Relaxed point defects in GaAlNa2S4 (I-42m)

Each is one defect in a periodic cell, named by the atoms that it adds and removes. Nearby atoms may have rearranged, and its site needn't be the most stable one. Unless it was free, the lattice is the bulk crystal's, which may come from another functional.

One S vacancy (Al6Ga6Na12S23, charge +2), loosely relaxed in r2SCAN:
47
Lattice="7.2636 -7.2636 0 7.2636 7.2636 0 3.6318 3.6318 9.1183" pbc="T T T"
Al 3.67 -3.593 0.007
Na 10.657 0.079 0.001
Na 7.341 3.396 0.003
Al 3.618 3.618 0.026
S 9.612 -2.485 1.491
S 6.073 -1.191 1.525
S 8.482 1.222 1.537
S 4.777 2.348 1.492
S 12.16 2.447 1.494
S 9.713 4.899 1.496
S 5.988 5.987 1.513
Ga 10.894 -3.632 2.971
Al 7.272 0.01 3.041
Na 10.654 0.158 3.026
Na 7.428 3.395 3.029
Ga 10.951 3.686 3.019
Na 7.185 -3.468 3.083
Na 3.794 -0.078 3.086
Al 6.585 6.586 3.576
S 12.188 -2.326 4.436
S 8.505 -1.173 4.535
S 6.091 1.247 4.535
S 13.291 1.189 4.609
S 2.489 2.487 4.56
S 9.737 2.471 4.552
S 12.147 4.884 4.587
S 8.449 6.023 4.61
Al 10.98 -3.546 5.999
Ga 7.305 0.043 6.072
Na 10.919 0.181 6.064
Na 7.443 3.657 6.068
Al 10.938 3.674 6.074
Na 14.565 3.771 6.092
Na 11.034 7.302 6.096
Ga 7.326 7.327 6.165
S 9.681 -2.412 7.504
S 4.851 2.422 7.506
S 13.332 -1.193 7.626
S 8.508 1.246 7.618
S 12.133 2.456 7.578
S 9.719 4.87 7.577
S 13.359 6.097 7.608
S 8.528 8.528 7.731
Ga 17.66 3.134 8.718
Na 10.829 0.186 9.067
Na 7.45 3.566 9.07
Ga 10.905 3.642 9.104

One S vacancy (Al6Ga6Na12S23, charge +1, atomic moments summing to 0.5 μB), relaxed in r2SCAN:
47
Lattice="7.2636 -7.2636 0 7.2636 7.2636 0 3.6318 3.6318 9.1183" pbc="T T T"
Ga 0.148 0.149 0.035
S 13.314 -1.211 1.422
S 9.602 -2.505 1.486
S 6.07 -1.194 1.496
S 8.487 1.226 1.531
S 4.755 2.34 1.484
S 12.154 2.454 1.495
S 9.716 4.894 1.496
Ga 10.864 -3.661 2.983
Al 7.264 0 3.017
Na 10.655 0.138 3.006
Na 7.387 3.388 3.007
Ga 10.93 3.669 3.021
Na 7.136 -3.531 3.053
Na 3.733 -0.124 3.056
Al 6.505 6.507 3.532
S 12.146 -2.378 4.442
S 8.483 -1.189 4.52
S 6.074 1.219 4.519
S 13.216 1.115 4.588
S 2.468 2.464 4.594
S 9.717 2.455 4.552
S 12.129 4.865 4.587
S 8.374 5.951 4.592
Ga 7.295 0.033 6.068
Na 10.879 0.068 6.063
Na 7.336 3.616 6.066
Al 3.675 3.673 6.1
Al 10.918 3.655 6.077
Na 14.624 3.747 6.098
Na 11.015 7.357 6.1
Ga 14.527 0.004 6.15
S 9.729 -2.364 7.543
S 4.899 2.465 7.546
S 8.505 1.242 7.607
S 12.134 2.455 7.573
S 9.719 4.874 7.572
S 6.018 6.019 7.638
S 13.356 6.091 7.609
S 15.728 1.203 7.65
Na 10.859 0.134 9.029
Na 7.398 3.594 9.031
Al 7.299 0.039 9.116
Al 14.492 -0.031 9.11
Na 14.548 3.641 9.088
Ga 10.922 3.661 9.093
Na 10.906 7.286 9.089

One Ga vacancy (Al6Ga5Na12S24, charge -2, atomic moments summing to 0.7 μB), relaxed in r2SCAN:
47
Lattice="7.2636 -7.2636 0 7.2636 7.2636 0 3.6318 3.6318 9.1183" pbc="T T T"
Na 7.248 -4.29 0
Na 2.892 -0.02 0.003
Al 3.626 3.625 0.024
S 9.695 -2.43 1.506
S 6.047 -1.216 1.461
S 8.466 1.226 1.487
S 4.819 2.416 1.507
S 12.093 2.429 1.485
S 9.694 4.827 1.483
S 8.466 -6.029 1.779
S 6.078 6.01 1.771
Al 7.25 0.001 2.936
Na 7.355 -3.611 3.025
Na 10.854 -0.094 3.013
Na 3.648 0.096 3.013
Na 7.186 3.581 3.028
Ga 10.9 3.637 3.019
Ga 3.634 3.634 3.065
Al 7.271 7.264 3.15
S 8.444 -1.189 4.432
S 6.064 1.188 4.446
S 9.689 2.43 4.539
S 9.698 -4.816 4.584
S 13.3 1.211 4.635
S 4.85 4.835 4.575
S 12.107 4.839 4.556
S 8.491 6.048 4.64
Ga 7.273 0.006 6.021
Na 10.825 0.006 6.122
Na 7.26 3.559 6.137
Al 10.896 3.634 6.064
Na 14.543 3.729 6.13
Ga 7.273 7.273 6.128
Na 10.983 7.275 6.108
Al 10.891 -3.623 6.188
S 9.61 -2.295 7.357
S 4.9 2.319 7.377
S 12.098 2.425 7.538
S 9.696 4.847 7.537
S 8.461 1.218 7.579
S 6.053 6.048 7.64
S 13.33 6.056 7.56
S 8.478 8.476 7.675
Al 7.265 0 9.064
Ga 10.898 3.638 9.068
Na 15.286 3.661 9.114
Na 10.926 7.85 9.111

One Al vacancy (Al5Ga6Na12S24, charge -3), loosely relaxed in r2SCAN:
47
Lattice="7.2636 -7.2636 0 7.2636 7.2636 0 3.6318 3.6318 9.1183" pbc="T T T"
Na 7.399 -3.669 0.002
Na 10.931 -0.142 -0.001
Na 3.594 0.136 0.004
Al 10.895 3.631 0.026
Na 7.121 3.665 0.002
Ga 7.271 7.271 0.049
Ga 7.274 0.007 0.103
S 13.224 -1.301 1.24
S 8.572 -5.951 1.265
S 9.699 -2.428 1.461
S 4.837 2.431 1.461
S 12.092 2.433 1.521
S 9.699 4.83 1.523
S 6.059 -1.214 1.597
S 8.481 1.214 1.624
Na 7.268 -4.403 3.015
Na 2.855 0.013 3.016
Na 11.671 -0.014 3.008
Ga 3.645 3.642 2.982
Na 7.251 4.416 3.01
Al 7.265 -0.004 3.09
Ga 10.902 3.637 3.1
S 9.703 -4.821 4.53
S 12.1 -2.425 4.558
S 8.468 -1.205 4.591
S 6.06 1.202 4.589
S 9.686 2.429 4.623
S 12.104 4.844 4.642
S 13.196 1.329 4.764
S 8.599 5.934 4.77
Ga 7.263 7.264 5.925
Na 10.926 0.061 6.015
Na 14.465 3.594 6.016
Na 7.317 3.672 6.018
Na 10.858 7.21 6.018
Ga 7.271 0.008 6.103
Al 3.634 3.632 6.078
Al 10.893 3.633 6.133
S 9.684 -2.422 7.529
S 15.715 1.193 7.532
S 4.841 2.417 7.53
S 6.064 6.064 7.518
S 13.323 6.059 7.646
S 8.472 1.213 7.668
S 12.081 2.445 7.677
S 9.71 4.819 7.682
Al 7.259 7.258 9.035

One Al vacancy (Al5Ga6Na12S24, charge -2, atomic moments summing to 0.7 μB), loosely relaxed in r2SCAN:
47
Lattice="7.2636 -7.2636 0 7.2636 7.2636 0 3.6318 3.6318 9.1183" pbc="T T T"
Na 7.325 -3.556 0.005
Na 10.859 -0.082 0.013
Na 3.711 0.061 0.02
Na 7.188 3.586 0.012
Al 10.893 3.632 0.019
Ga 7.282 0.007 0.092
S 8.511 -5.981 1.207
S 6.02 5.999 1.239
S 9.701 -2.42 1.5
S 4.836 2.428 1.502
S 12.102 2.436 1.512
S 9.697 4.845 1.513
S 6.066 -1.219 1.588
S 8.489 1.217 1.613
Na 7.25 -4.258 3.026
Na 2.907 -0.007 3.03
Na 11.608 0.011 3.013
Ga 3.643 3.643 3.013
Na 7.28 4.307 3.026
Al 7.269 0.001 3.082
Ga 10.901 3.639 3.085
S 9.682 -4.842 4.518
S 8.465 -1.211 4.58
S 6.059 1.205 4.576
S 9.694 2.427 4.606
S 12.1 4.844 4.626
S 4.849 4.85 4.554
S 13.219 1.317 4.77
S 8.57 5.929 4.794
Ga 14.532 0.007 5.948
Al 10.889 -3.636 6.026
Na 10.886 0.056 6.017
Na 7.315 3.621 6.03
Na 14.456 3.627 6.036
Na 10.892 7.195 6.031
Ga 7.268 0.005 6.089
Al 10.89 3.635 6.125
S 9.664 -2.421 7.472
S 4.847 2.413 7.475
S 13.318 -1.206 7.648
S 13.321 6.06 7.639
S 8.454 8.446 7.611
S 8.474 1.208 7.659
S 12.089 2.445 7.665
S 9.711 4.822 7.68
Ga 10.879 -3.643 9.016
Al 7.272 7.269 9.106

One interstitial S atom (Al6Ga6Na12S25, charge -2), loosely relaxed in r2SCAN:
49
Lattice="7.2636 -7.2636 0 7.2636 7.2636 0 3.6318 3.6318 9.1183" pbc="T T T"
Ga 0.121 -0.097 0.03
Na 10.474 0.258 0.003
Al 11.119 -3.305 0.063
Ga 6.996 -0.397 0.055
S 7.509 -2.241 1.267
S 8.191 1.03 1.529
S 11.942 2.322 1.492
S 4.941 2.613 1.502
S 9.476 4.659 1.452
S 8.48 -5.971 1.552
S 10.423 -1.894 1.626
S 5.035 -0.653 1.594
S 6.331 5.951 1.559
Al 6.948 -0.453 2.812
Na 7.351 3.324 3.008
Ga 10.848 3.714 2.981
Al 7.382 7.221 3.04
Na 10.515 0.31 3.088
Ga 3.964 3.908 3.089
Na 7.176 -3.897 3.173
Na 3.402 0.467 3.176
S 9.836 -4.596 4.496
S 8.358 -1.335 4.496
S 6.071 1.136 4.53
S 13.434 1.183 4.523
S 12.081 4.87 4.502
S 9.713 2.451 4.581
S 8.643 6.141 4.579
S 5.144 4.904 4.784
Ga 7.302 -0.043 6.004
Na 7.443 3.351 6.088
Al 3.816 3.664 6.101
Al 10.967 3.686 6.052
Na 14.634 3.667 6.116
Ga 7.418 7.317 6.107
Na 11.104 7.357 6.053
Na 11.207 0.273 6.19
S 12.274 2.559 7.416
S 8.756 8.495 7.535
S 9.719 -2.596 7.586
S 8.56 1.042 7.607
S 5.062 2.499 7.587
S 9.61 4.658 7.565
S 13.265 6.092 7.564
S 13.39 -0.874 7.756
Na 10.534 -0.598 9.036
Na 7.084 4.156 9.054
Na 10.894 6.868 9.112
Al 14.469 7.276 9.104

One interstitial S atom (Al6Ga6Na12S25, charge -1, atomic moments summing to 0.7 μB), relaxed in r2SCAN:
49
Lattice="7.2636 -7.2636 0 7.2636 7.2636 0 3.6318 3.6318 9.1183" pbc="T T T"
Al 3.596 -3.568 0.016
Na 7.329 3.39 0.025
Ga 7.134 -0.196 0.073
S 8.451 -6.055 1.548
S 10.227 -2.063 1.481
S 5.323 -0.677 1.516
S 12.006 2.397 1.495
S 4.923 2.545 1.483
S 9.552 4.76 1.51
S 6.168 5.97 1.486
S 7.601 -2.168 1.607
S 8.355 1.13 1.556
Al 7.152 -0.279 2.956
Na 7.301 3.388 3.023
Ga 10.87 3.696 3.032
Ga 3.835 3.802 3.033
Al 7.289 7.155 3.012
Na 10.71 0.209 3.063
Na 3.433 0.289 3.105
Na 7.031 -4.121 3.158
S 9.736 -4.669 4.459
S 6.076 1.137 4.532
S 13.301 1.068 4.519
S 12.166 4.832 4.543
S 8.563 6.066 4.527
S 8.566 -1.125 4.644
S 9.705 2.471 4.592
S 5.023 4.859 4.679
Ga 7.346 0.087 6.089
Na 10.968 0.129 6.089
Al 3.711 3.645 6.051
Na 7.41 3.622 6.069
Al 10.956 3.681 6.08
Na 14.613 3.819 6.073
Na 11.08 7.223 6.099
Ga 7.354 7.26 6.064
S 4.926 2.443 7.545
S 12.147 2.469 7.528
S 8.641 8.503 7.479
S 9.72 -2.49 7.572
S 9.718 4.843 7.55
S 13.352 6.097 7.593
S 13.394 -1.062 7.689
S 8.492 1.264 7.698
Na 10.717 -0.42 9.04
Na 7.041 3.888 9.056
Na 14.359 3.866 9.111
Al 7.47 7.432 9.084
Ga 10.942 10.82 9.102

One interstitial Na atom (Al6Ga6Na13S24, charge +1), loosely relaxed in r2SCAN:
49
Lattice="7.2636 -7.2636 0 7.2636 7.2636 0 3.6318 3.6318 9.1183" pbc="T T T"
Na 3.573 0.091 0.031
Na 10.89 0.054 0.017
Ga 7.262 0.226 0.004
Na 7.289 3.669 0.027
Ga 7.274 7.127 0.006
Na 8.071 -2.641 0.051
Al 3.764 3.682 0.061
Al 10.804 3.676 0.051
S 8.363 -5.973 1.503
S 6.194 -1.203 1.501
S 4.875 2.379 1.534
S 9.686 4.978 1.518
S 9.987 -2.267 1.626
S 8.458 1.335 1.591
S 11.859 2.371 1.621
S 6.119 5.996 1.596
Na 7.24 -3.597 3.124
Na 3.703 0.046 3.082
Al 7.319 0.042 3.07
Na 10.964 0.005 3.072
Al 14.528 0.038 3.07
Ga 3.774 3.624 3.112
Na 7.281 3.663 3.076
Ga 10.798 3.752 3.096
S 2.486 2.388 4.528
S 8.518 -1.181 4.565
S 6.117 1.241 4.58
S 13.319 1.276 4.558
S 9.632 2.539 4.646
S 12.06 4.985 4.551
S 8.444 6.11 4.594
S 4.912 4.841 4.687
Na 10.948 0.193 6.04
Ga 7.329 0.03 6.113
Ga 14.517 0.078 6.122
Al 3.684 3.549 6.068
Na 7.268 3.672 6.073
Na 14.526 3.705 6.078
Al 10.835 3.83 6.061
Na 10.901 7.326 6.095
S 9.562 -2.721 7.529
S 12.211 2.789 7.506
S 4.946 2.428 7.594
S 9.588 4.932 7.604
S 13.282 6.153 7.611
S 8.547 8.474 7.642
S 13.212 -0.99 7.723
S 8.611 1.105 7.734
Na 10.136 -0.886 9.117

One interstitial Ga atom (Al6Ga7Na12S24, charge +3), loosely relaxed in r2SCAN:
49
Lattice="7.2636 -7.2636 0 7.2636 7.2636 0 3.6318 3.6318 9.1183" pbc="T T T"
Al 3.69 -3.617 0.049
Na 10.888 0.051 0.01
Na 7.356 3.603 0.009
Ga 7.327 0.016 0.07
S 12.257 2.341 1.404
S 9.659 4.954 1.408
S 6.062 6.009 1.411
S 9.732 -2.437 1.459
S 1.247 1.221 1.474
S 4.864 2.403 1.458
S 6.104 -1.22 1.563
S 8.529 1.23 1.602
Al 7.277 7.226 2.815
Na 7.689 -3.497 2.956
Na 10.828 -0.412 2.98
Na 3.762 0.373 2.956
Na 6.899 3.488 2.971
Ga 3.658 3.606 3.009
Al 7.307 -0.006 3.068
Ga 11.937 2.65 3.547
Ga 9.966 4.611 3.548
S 13.318 1.058 4.446
S 8.418 6.043 4.442
S 2.429 2.393 4.533
S 9.8 2.486 4.533
S 8.512 -1.206 4.579
S 6.096 1.182 4.581
S 4.873 4.802 4.551
S 12.096 4.771 4.565
Al 3.652 3.6 6.043
Na 10.908 -0.253 6.144
Ga 7.323 0.001 6.139
Na 7.067 3.529 6.144
Na 14.763 3.69 6.162
Ga 7.318 7.25 6.2
Na 11.025 7.451 6.165
Al 10.939 3.618 6.277
S 9.722 -2.432 7.531
S 4.871 2.409 7.543
S 12.187 2.406 7.623
S 9.723 4.871 7.614
S 6.091 6.023 7.59
S 8.526 8.475 7.604
S 8.533 1.223 7.664
S 13.374 6.059 7.667
Ga 3.672 3.636 9.037
Na 10.905 0.073 9.113
Na 7.397 3.606 9.107
Al 7.301 7.25 9.105

One interstitial Ga atom (Al6Ga7Na12S24, charge +1), relaxed in r2SCAN:
49
Lattice="7.2636 -7.2636 0 7.2636 7.2636 0 3.6318 3.6318 9.1183" pbc="T T T"
Al 3.694 3.627 0.014
Ga 7.282 7.219 0.038
Na 7.085 -3.845 0.084
S 8.477 1.439 1.449
S 11.884 2.385 1.369
S 9.702 4.973 1.437
S 9.99 -2.197 1.537
S 6.19 -1.057 1.515
S 4.817 2.384 1.533
S 6.069 5.949 1.509
S 8.349 -6.072 1.656
Ga 7.945 -2.603 2.764
Na 10.879 0.174 2.98
Al 7.274 0.333 2.973
Na 7.285 3.708 3.039
Ga 10.801 3.714 2.968
Na 3.522 0.088 3.05
Ga 3.763 3.642 3.112
Al 7.224 7.072 3.091
Na 13.66 2.701 3.173
S 8.615 -0.879 4.438
S 6.026 1.327 4.537
S 9.674 2.502 4.533
S 12.146 4.826 4.485
S 9.683 -4.785 4.573
S 8.539 6.003 4.576
S 13.15 0.815 4.661
S 4.936 4.778 4.679
Na 14.668 3.905 5.886
Ga 7.267 0.155 6.044
Al 10.943 3.664 6.032
Na 10.936 -0.077 6.147
Al 3.675 3.584 6.118
Na 7.326 3.628 6.082
Na 10.913 7.249 6.086
Ga 7.309 7.128 6.16
S 12.174 2.492 7.546
S 9.727 4.886 7.521
S 13.327 6.115 7.463
S 9.707 -2.458 7.591
S 8.51 1.261 7.619
S 4.864 2.391 7.624
S 8.505 8.43 7.606
S 6.082 5.995 7.742
Al 7.172 0.082 9.022
Na 14.59 3.648 8.954
Ga 10.993 3.751 9.037
Na 7.306 3.68 9.099
Na 10.85 7.304 9.092

One interstitial Ga atom (Al6Ga7Na12S24, charge +2, atomic moments summing to 0.6 μB), loosely relaxed in r2SCAN:
49
Lattice="7.2636 -7.2636 0 7.2636 7.2636 0 3.6318 3.6318 9.1183" pbc="T T T"
Ga 7.247 7.229 0.011
S 8.46 1.441 1.447
S 11.923 2.391 1.409
S 10.045 -2.212 1.524
S 4.812 2.322 1.524
S 9.72 4.976 1.45
S 6.063 5.965 1.517
S 8.338 -6.033 1.61
S 6.332 -1.199 1.593
Ga 8.132 -2.361 2.734
Na 10.953 0.21 3.003
Al 7.269 0.392 3.002
Ga 10.818 3.709 2.99
Na 7.342 3.786 3.038
Na 3.442 0.092 3.057
Na 13.791 2.83 3.149
Ga 3.823 3.613 3.108
Al 7.226 7.125 3.074
S 8.623 -0.862 4.436
S 9.586 -4.682 4.506
S 9.65 2.49 4.528
S 12.158 4.802 4.523
S 13.181 0.909 4.637
S 5.97 1.302 4.553
S 8.539 6.036 4.56
S 4.943 4.783 4.671
Al 10.925 3.622 6.046
Na 14.565 3.777 6.018
Na 10.977 -0.06 6.124
Ga 7.179 0.135 6.087
Al 3.627 3.612 6.098
Na 7.312 3.633 6.065
Ga 7.297 7.153 6.133
Na 10.859 7.19 6.111
S 13.296 6.082 7.512
S 9.664 -2.45 7.573
S 8.482 1.23 7.607
S 4.806 2.384 7.589
S 12.181 2.447 7.551
S 9.693 4.804 7.563
S 8.507 8.405 7.616
S 6.064 5.978 7.687
Ga 11.032 3.716 9.039
Na 14.632 3.663 9.005
Na 10.716 -0.245 9.11
Al 7.181 0.053 9.052
Na 7.19 3.625 9.052
Al 7.337 7.172 9.089
Na 10.864 7.32 9.099

One interstitial Al atom (Al7Ga6Na12S24, charge +3), loosely relaxed in r2SCAN:
49
Lattice="7.2636 -7.2636 0 7.2636 7.2636 0 3.6318 3.6318 9.1183" pbc="T T T"
Na 7.24 -3.586 0.005
Na 10.902 0.067 0.008
Ga 7.317 0.007 0.073
Al 10.948 3.628 0.07
S 9.726 -2.44 1.448
S 4.867 2.408 1.448
S 9.632 4.946 1.403
S 6.061 6.025 1.416
S 1.255 1.233 1.456
S 12.222 2.349 1.467
S 6.087 -1.22 1.567
S 8.518 1.226 1.602
Al 7.287 7.246 2.806
Na 7.691 -3.504 2.958
Na 10.799 -0.413 2.964
Na 3.764 0.378 2.955
Na 6.899 3.487 2.963
Ga 3.666 3.618 2.998
Al 7.3 -0.013 3.07
Ga 9.966 4.596 3.536
Al 11.92 2.636 3.607
S 13.372 1.122 4.448
S 8.453 6.071 4.43
S 2.45 2.404 4.526
S 9.807 2.464 4.536
S 4.882 4.821 4.54
S 8.504 -1.213 4.58
S 6.1 1.179 4.586
S 12.099 4.743 4.555
Al 3.667 3.613 6.036
Ga 7.321 -0.007 6.147
Na 7.082 3.525 6.146
Na 10.896 -0.24 6.152
Na 14.789 3.672 6.158
Ga 7.329 7.244 6.192
Na 11.036 7.462 6.151
Al 10.942 3.615 6.285
S 9.728 -2.431 7.525
S 4.879 2.415 7.538
S 12.179 2.396 7.629
S 9.715 4.865 7.611
S 6.09 6.025 7.574
S 8.531 8.475 7.6
S 8.527 1.205 7.681
S 13.374 6.049 7.674
Ga 3.674 3.638 9.031
Na 7.382 3.6 9.108
Na 10.969 7.23 9.112
Al 7.297 7.251 9.095

One interstitial Al atom (Al7Ga6Na12S24, charge +2, atomic moments summing to 0.7 μB), loosely relaxed in r2SCAN:
49
Lattice="7.2636 -7.2636 0 7.2636 7.2636 0 3.6318 3.6318 9.1183" pbc="T T T"
Ga 7.321 0.01 0.042
Na 10.923 0.05 0.013
Al 3.656 3.635 0.029
S 9.655 4.96 1.223
S 12.213 2.359 1.401
S 9.714 -2.432 1.508
S 6.088 -1.216 1.536
S 1.258 1.209 1.521
S 4.864 2.411 1.491
S 6.096 6.021 1.49
S 8.522 1.225 1.578
Al 7.303 7.239 2.927
Na 7.642 -3.543 2.98
Na 10.835 -0.381 2.995
Al 7.303 -0.017 3.039
Na 3.748 0.338 2.97
Na 6.932 3.507 2.983
Ga 3.661 3.62 3.038
Ga 9.9 4.598 3.428
Al 11.889 2.646 3.547
S 8.507 -1.228 4.541
S 13.32 1.171 4.451
S 9.851 2.354 4.541
S 12.151 4.693 4.532
S 6.098 1.176 4.555
S 2.439 2.408 4.558
S 4.879 4.826 4.573
S 8.459 6.093 4.566
Na 10.905 -0.193 6.139
Ga 7.327 -0.017 6.096
Al 3.654 3.623 6.062
Na 7.125 3.586 6.126
Na 10.976 7.418 6.134
Al 10.953 3.589 6.219
Na 14.733 3.686 6.15
Ga 7.304 7.298 6.239
S 4.875 2.419 7.526
S 9.733 -2.434 7.56
S 8.556 1.196 7.604
S 12.181 2.399 7.629
S 9.731 4.847 7.581
S 13.381 6.028 7.607
S 15.777 1.255 7.704
S 6.065 6.055 7.66
Al 7.328 -0.006 9.101
Na 10.899 0.027 9.117
Ga 3.692 3.62 9.078
Na 7.378 3.612 9.095
Na 10.972 7.233 9.106

S in place of one Na atom (Al6Ga6Na11S25, charge +1), relaxed in r2SCAN:
48
Lattice="7.2636 -7.2636 0 7.2636 7.2636 0 3.6318 3.6318 9.1183" pbc="T T T"
Na 10.752 -0.262 0.271
S 6.827 -4.258 1.139
S 8.071 -5.943 1.318
S 12.062 2.435 1.348
S 9.635 -2.569 1.413
S 6.105 -1.123 1.448
S 8.569 1.266 1.45
S 4.834 2.352 1.396
S 9.749 4.932 1.395
S 6.017 5.987 1.474
Al 7.347 0.065 2.945
Ga 3.673 3.597 2.933
Na 7.265 3.611 2.95
Al 14.376 -0.027 3.021
Na 3.88 0.062 3.006
Ga 10.893 3.821 3.021
Na 7.533 -3.35 3.464
Na 10.921 0.033 3.777
S 6.114 1.286 4.416
S 2.455 2.359 4.441
S 8.5 6.119 4.377
S 8.532 -1.1 4.487
S 13.338 1.269 4.508
S 9.713 2.546 4.463
S 4.881 4.791 4.476
S 12.186 4.91 4.513
Al 3.631 3.596 5.934
Na 7.299 3.68 5.945
Ga 7.28 0.086 5.965
Al 10.968 3.665 6.003
Ga 7.296 7.25 5.996
Na 10.876 7.327 6.013
Na 14.497 3.584 6.321
S 9.561 -2.541 7.392
Na 10.929 -0.04 7.437
S 8.467 1.326 7.503
S 4.802 2.379 7.48
S 12.177 2.481 7.506
S 9.763 4.88 7.481
S 6.148 5.916 7.468
S 13.31 6.139 7.481
S 8.458 8.432 7.587
Al 7.211 0.145 8.907
Ga 17.928 3.449 8.879
Na 7.533 3.652 8.955
Ga 10.97 3.673 9.033
Na 10.858 7.143 9.013
Al 7.232 7.167 9.023

S in place of one Na atom (Al6Ga6Na11S25, charge -1), loosely relaxed in r2SCAN:
48
Lattice="7.2636 -7.2636 0 7.2636 7.2636 0 3.6318 3.6318 9.1183" pbc="T T T"
Ga 7.231 0.033 0.051
Na 3.629 0.088 0.097
Na 7.491 3.53 0.055
Al 3.685 3.652 0.093
Ga 7.371 7.02 0.203
Na 7.288 -3.685 1.126
S 9.788 4.778 1.483
S 9.765 -2.364 1.574
S 6.001 -1.162 1.552
S 1.266 1.088 1.622
S 8.44 1.224 1.607
S 4.833 2.428 1.608
S 12.018 2.275 1.699
S 6.152 5.889 1.739
Ga 10.895 -3.608 3.127
Na 3.625 -0.092 3.093
Al 7.213 0.002 3.083
Na 10.808 0.014 3.112
Na 7.293 3.541 3.105
Ga 10.884 3.62 3.111
Al 7.301 7.227 3.166
S 8.486 -1.076 4.586
S 6.009 1.248 4.551
S 13.382 1.189 4.644
S 2.443 2.372 4.607
S 12.055 4.918 4.617
S 12.043 -2.401 4.749
S 9.672 2.485 4.69
S 8.518 6.043 4.655
Na 14.495 3.752 5.426
Ga 7.314 0.166 6.124
Al 3.641 3.509 6.125
Al 10.889 3.738 6.147
Na 7.267 3.813 6.15
Na 10.975 7.251 6.139
Na 11.278 0.289 6.217
Ga 7.343 7.278 6.191
S 8.246 1.626 7.644
S 4.846 2.35 7.633
S 12.121 2.539 7.627
S 13.399 6.121 7.612
S 9.731 4.961 7.663
S 6.119 6.063 7.709
S 8.547 8.461 7.731
S 9.534 -2.865 7.797
S 9.554 -0.784 7.867
Na 14.305 3.659 9.021
Al 7.522 -0.066 9.097

S in place of one Na atom (Al6Ga6Na11S25, charge -3), relaxed in r2SCAN:
48
Lattice="7.2636 -7.2636 0 7.2636 7.2636 0 3.6318 3.6318 9.1183" pbc="T T T"
Al 4.307 -3.799 0.041
Na 3.524 -0.043 0.011
Ga 7.266 0.078 0.023
Na 7.663 4.033 0.019
S 13.358 -1.03 1.419
S 10.016 4.786 1.411
S 9.793 -2.425 1.487
S 6.006 -1.099 1.522
S 4.962 2.473 1.477
S 8.403 1.303 1.585
S 1.467 1.077 1.67
S 11.791 2.006 1.897
Na 7.37 -3.676 2.361
Na 3.621 -0.203 3.032
Al 7.194 0.075 3.037
Ga 3.684 3.566 3.002
Na 7.17 3.647 3.043
Al 7.324 7.256 3
Ga 10.788 3.546 3.118
Na 10.846 -0.21 3.201
S 2.558 2.199 4.441
S 8.415 -1.136 4.474
S 8.441 5.929 4.489
S 12.034 -2.452 4.601
S 13.38 1.122 4.59
S 5.979 1.212 4.576
S 12.06 4.827 4.601
S 9.542 2.512 4.709
Na 14.284 3.541 5.794
Al 10.766 -3.754 6.014
Ga 7.306 0.081 6.108
Na 7.082 3.639 6.104
Al 10.844 3.69 6.132
Ga 7.341 7.178 6.076
Na 10.986 7.236 6.108
Na 10.889 0.135 6.567
S 9.144 -2.847 7.146
S 8.346 1.515 7.514
S 12.135 2.541 7.595
S 9.762 4.975 7.616
S 6.156 5.988 7.602
S 8.55 8.373 7.598
S 4.765 2.737 7.677
S 13.521 6.157 7.734
S 10.259 -0.627 9.01
Ga 10.683 -2.969 9.052
Na 14.502 3.589 9.066
Al 7.326 7.226 9.094

S in place of one Na atom (Al6Ga6Na11S25, charge -2, atomic moments summing to 0.6 μB), loosely relaxed in r2SCAN:
48
Lattice="7.2636 -7.2636 0 7.2636 7.2636 0 3.6318 3.6318 9.1183" pbc="T T T"
Ga 7.318 -6.965 0.129
Al 3.674 -3.558 0.122
Na 3.589 0.031 0.107
Ga 7.25 0.063 0.099
Al 3.775 3.581 0.1
Na 7.334 3.877 0.098
Na 7.359 -3.477 0.873
S 9.841 -2.431 1.583
S 13.308 -1.026 1.56
S 8.519 1.276 1.6
S 5.035 2.483 1.623
S 9.685 4.891 1.63
S 6.046 -1.08 1.673
S 12.078 2.516 1.688
S 1.4 1.164 1.767
Na 3.717 -0.063 3.141
Na 10.965 0.011 3.149
Al 7.308 0.132 3.132
Ga 3.728 3.592 3.141
Na 7.381 3.598 3.143
Al 7.309 7.257 3.142
Ga 10.9 3.706 3.189
S 2.641 2.145 4.503
Na 7.347 -3.619 4.59
S 8.551 -1.007 4.585
S 6.121 1.322 4.647
S 8.408 5.914 4.607
S 13.363 1.126 4.693
S 9.75 2.454 4.718
S 12.073 4.952 4.728
S 11.928 -2.391 4.785
Al 10.581 -3.669 6.158
Ga 7.331 0.089 6.19
Na 7.039 3.658 6.2
Al 10.934 3.681 6.22
Ga 7.349 7.17 6.202
Na 11.008 7.303 6.198
Na 11.112 0.165 6.339
S 15.828 3.985 6.945
S 12.099 2.46 7.729
S 4.682 2.589 7.682
S 9.704 4.872 7.68
S 13.285 6.249 7.724
S 8.644 8.257 7.699
S 8.382 1.409 7.756
S 6.176 5.996 7.767
S 10.158 -1.587 8.115
Na 14.336 3.613 9.061

S in place of one Ga atom (Al6Ga5Na12S25, charge +1), relaxed in r2SCAN:
48
Lattice="7.2636 -7.2636 0 7.2636 7.2636 0 3.6318 3.6318 9.1183" pbc="T T T"
Na 7.233 -3.528 0.014
Ga 7.273 0.01 0.013
Na 7.258 3.491 0.014
Al 10.906 3.62 0.012
Na 10.779 -0.037 0.08
S 1.023 0.976 1.306
S 9.582 -2.515 1.475
S 6.059 -1.202 1.54
S 4.775 2.38 1.492
S 12.101 2.451 1.539
S 9.641 4.844 1.457
S 8.472 1.211 1.572
S 12.985 -1.144 1.754
Ga 10.871 -3.614 3.004
Na 3.719 -0.062 3.046
Na 7.205 3.584 3.044
Ga 10.862 3.674 3.036
Na 7.143 -3.51 3.093
Al 7.281 -0.024 3.063
Al 14.367 -0.035 3.089
Na 10.776 0.116 3.087
S 12.086 -2.371 4.52
S 6.082 1.197 4.549
S 2.427 2.411 4.549
S 8.471 6.119 4.503
S 8.498 -1.23 4.582
S 13.371 1.322 4.576
S 9.665 2.47 4.581
S 12.073 4.882 4.586
Al 3.752 3.577 5.965
Na 7.368 3.821 6.024
Ga 7.296 0.012 6.093
Na 11.041 0.133 6.062
Ga 14.593 0.078 6.086
Na 14.492 3.619 6.107
Al 10.896 3.658 6.087
Na 10.941 7.255 6.066
S 5.137 2.518 7.353
S 13.32 -1.16 7.541
S 8.55 1.144 7.646
S 12.113 2.452 7.585
S 9.694 4.859 7.597
S 13.364 6.028 7.611
S 9.876 -2.646 7.737
S 8.525 8.493 7.687
Al 14.506 -0.014 9.101
Na 7.386 3.581 9.058
S 10.903 10.607 9.073
